Relaxed structures from a DFT study of Ru substituting for Al at the (101)[010] symmetric tilt grain boundary in θ-CuAl2

They can include metastable forms and reference structures, such as a clean host or a free molecule. Learned potentials proposed many of the starting structures, and made any amorphous part.

A slab (Al111Cu56Ru), relaxed in r2SCAN with the first 28 atoms held:
168
Lattice="9.0021 -3.8423 0 6.0014 7.6847 0 0 0 38.04" pbc="T T F"
Cu 5.957 0.001 16.125
Cu 11.958 0.001 16.125
Cu 8.958 3.843 16.125
Cu 14.96 3.843 16.125
Al 8.061 -1.443 16.526
Al 5.061 2.399 16.526
Al 11.062 2.399 16.526
Al 8.061 6.241 16.526
Cu 6.03 -1.553 18.077
Al 4.078 0.04 18.078
Al 10.079 0.041 18.078
Al 1.004 0.894 18.084
Al 7.005 0.895 18.084
Cu 3.03 2.289 18.077
Cu 9.031 2.29 18.077
Al 7.079 3.883 18.078
Al 13.08 3.883 18.078
Al 4.005 4.737 18.084
Al 10.006 4.737 18.084
Cu 6.03 6.132 18.077
Al 8.042 -1.456 19.645
Al 5.041 2.386 19.645
Al 11.043 2.386 19.645
Al 8.042 6.228 19.645
Cu 5.951 -0.002 20.035
Cu 11.953 -0.001 20.035
Cu 8.952 3.841 20.035
Cu 14.954 3.84 20.035
Al 4.697 2.149 6.177
Al 7.631 5.893 6.443
Al 7.274 -2.118 6.479
Ru 2.919 0.527 6.549
Al 10.344 1.793 6.475
Cu 6.001 0.04 6.595
Cu 0.035 0.012 6.714
Cu 11.991 -0.012 6.707
Cu 9.026 3.875 6.767
Al 4.194 -1.608 6.9
Al 10.036 -1.582 6.973
Al 7.143 2.301 7.06
Al 13.037 2.302 7.108
Al 8.031 -0.081 8.222
Al 5.022 3.782 8.303
Al 11.051 3.785 8.279
Cu 6.011 -1.579 8.637
Al 1.906 -0.073 8.582
Al 4.731 0.611 8.639
Cu 9.016 2.229 8.645
Cu 2.958 2.278 8.636
Cu 6.008 6.057 8.618
Al 8.03 -3.127 8.979
Al 11.014 0.71 8.98
Al 8.014 4.536 8.965
Al 6.853 2.114 10.075
Al 3.975 -1.64 10.181
Al 9.967 -1.635 10.199
Al 12.967 2.2 10.155
Cu 8.964 0.698 10.498
Cu 5.997 4.516 10.505
Cu 11.998 4.54 10.509
Cu 3.018 0.711 10.585
Al 6.957 -0.8 10.829
Al 3.958 3.021 10.819
Al 9.963 3.048 10.824
Al 6.913 6.85 10.946
Al 8.028 -3.14 12.043
Al 11.045 0.679 12.017
Al 8.04 4.516 12.041
Al 5.048 0.659 12.063
Cu 2.993 -0.822 12.415
Cu 8.992 -0.802 12.383
Cu 5.993 3.006 12.364
Cu 11.991 3.027 12.381
Al 2.03 1.538 12.748
Al 8.034 1.54 12.7
Al 5.031 5.362 12.704
Al 11.037 5.372 12.719
Al 6.946 -0.811 13.906
Al 3.953 3.025 13.917
Al 9.95 3.028 13.909
Al 6.939 6.864 13.924
Cu 8.985 -2.302 14.274
Cu 5.99 1.531 14.263
Cu 11.994 1.53 14.259
Cu 8.987 5.367 14.277
Al 3.957 0.02 14.601
Al 9.959 0.024 14.576
Al 6.951 3.86 14.579
Al 12.957 3.864 14.582
Al 2.086 1.535 15.718
Al 8.087 1.532 15.712
Al 5.088 5.369 15.717
Al 11.089 5.372 15.72
Al 8.081 1.535 20.448
Al 5.081 5.373 20.448
Al 11.079 5.377 20.445
Al 2.078 1.536 20.451
Al 3.945 0.03 21.576
Al 9.945 0.028 21.575
Al 6.948 3.872 21.574
Al 12.945 3.874 21.57
Cu 8.98 -2.305 21.892
Cu 5.983 1.533 21.892
Cu 11.98 1.533 21.891
Cu 8.982 5.379 21.892
Al 6.944 -0.812 22.247
Al 3.94 3.029 22.245
Al 9.943 3.033 22.249
Al 6.945 6.879 22.251
Al 2.031 1.541 23.437
Al 8.037 1.532 23.437
Al 5.033 5.373 23.422
Al 11.034 5.382 23.425
Cu 2.988 -0.806 23.775
Cu 8.984 -0.812 23.78
Cu 5.988 3.025 23.768
Cu 11.986 3.031 23.767
Al 8.029 -3.152 24.116
Al 5.03 0.692 24.123
Al 11.035 0.686 24.122
Al 8.034 4.529 24.113
Al 6.942 -0.806 25.312
Al 3.942 3.033 25.312
Al 9.944 3.03 25.303
Al 6.952 6.874 25.283
Cu 2.985 0.704 25.647
Cu 5.985 4.525 25.621
Cu 11.978 4.535 25.626
Cu 8.988 0.681 25.654
Al 9.952 -1.654 25.994
Al 3.948 -1.648 25.98
Al 6.945 2.181 25.988
Al 12.948 2.184 25.967
Al 8.029 -3.147 27.156
Al 5.021 0.701 27.179
Al 11.049 0.692 27.174
Al 8.037 4.526 27.152
Cu 5.992 -1.651 27.5
Cu 2.984 2.194 27.536
Cu 9.008 2.172 27.511
Cu 6.017 6.033 27.46
Al 2.015 -0.143 27.831
Al 5.043 3.689 27.827
Al 11.027 3.694 27.842
Al 8.065 -0.197 27.883
Al 12.988 2.214 28.944
Al 3.951 -1.652 29.02
Al 6.976 2.17 29.024
Al 10.039 -1.614 29.23
Cu 8.991 3.704 29.349
Cu 5.984 7.552 29.331
Cu 5.962 -0.126 29.36
Cu 3.023 3.742 29.371
Al 6.935 -2.471 29.713
Al 6.99 5.245 29.692
Al 9.972 1.347 29.753
Al 3.926 1.425 29.789
Al 5.045 3.767 30.822
Al 1.964 -0.131 30.865
Al 7.984 -0.139 30.881
Al 10.973 3.745 30.909
Cu 12.066 1.521 31.149
Cu 8.907 -2.432 31.253
Cu 6.024 1.443 31.259
Cu 9.02 5.281 31.258
Al 4.677 -0.634 31.526
Al 7.71 3.197 31.511
Al 13.757 3.15 31.53
